Relaxed crystal structures

Sc3HfGeSi7 (Pmm2), relaxed in r2SCAN:
{"group": "Pmm2", "cell": {"a": 3.667, "b": 3.72, "c": 14.807}, "sites": [["Sc", "1a", 0, 0, 0], ["Sc", "1b", 0, 0.5, 0.4929], ["Sc", "1c", 0.5, 0, 0.7851], ["Hf", "1d", 0.5, 0.5, 0.2896], ["Ge", "1d", 0.5, 0.5, 0.9428], ["Si", "1a", 0, 0, 0.3407], ["Si", "1a", 0, 0, 0.6393], ["Si", "1b", 0, 0.5, 0.1458], ["Si", "1b", 0, 0.5, 0.837], ["Si", "1c", 0.5, 0, 0.1467], ["Si", "1c", 0.5, 0, 0.4437], ["Si", "1d", 0.5, 0.5, 0.6395]]}

Sc2BeSi2 (P4/mbm), relaxed in r2SCAN:
{"group": "P4/mbm", "cell": {"a": 6.309, "c": 4.078}, "sites": [["Sc", "4h", 0.1735, 0.6735, 0.5], ["Be", "2a", 0, 0, 0], ["Si", "4g", 0.3691, 0.8691, 0]]}

LiScBe2Si2 (P-3m1), relaxed in r2SCAN:
{"group": "P-3m1", "cell": {"a": 3.874, "c": 6.208}, "sites": [["Sc", "1a", 0, 0, 0], ["Li", "1b", 0, 0, 0.5], ["Be", "2d", "1/3", "2/3", 0.6976], ["Si", "2d", "1/3", "2/3", 0.2657]]}

ScTiBe2Si2 (P-3m1), relaxed in r2SCAN:
{"group": "P-3m1", "cell": {"a": 3.704, "c": 6.947}, "sites": [["Sc", "1a", 0, 0, 0], ["Ti", "1b", 0, 0, 0.5], ["Be", "2d", "1/3", "2/3", 0.7264], ["Si", "2d", "1/3", "2/3", 0.2618]]}

ScCr2Si6 (C222), relaxed in r2SCAN:
{"group": "C222", "cell": {"a": 4.683, "b": 7.953, "c": 6.385}, "sites": [["Sc", "2a", 0, 0, 0], ["Cr", "4k", 0.25, 0.25, 0.3332], ["Si", "4g", 0, 0.3447, 0], ["Si", "8l", 0.2398, 0.588, 0.3425]]}

LiSc2Be3Si3 (P63/mcm), relaxed in r2SCAN:
{"group": "P6_3/mcm", "cell": {"a": 6.728, "c": 6.675}, "sites": [["Li", "2b", 0, 0, 0], ["Sc", "4d", "1/3", "2/3", 0], ["Be", "6g", 0.3315, 0, 0.25], ["Si", "6g", 0.6664, 0, 0.25]]}
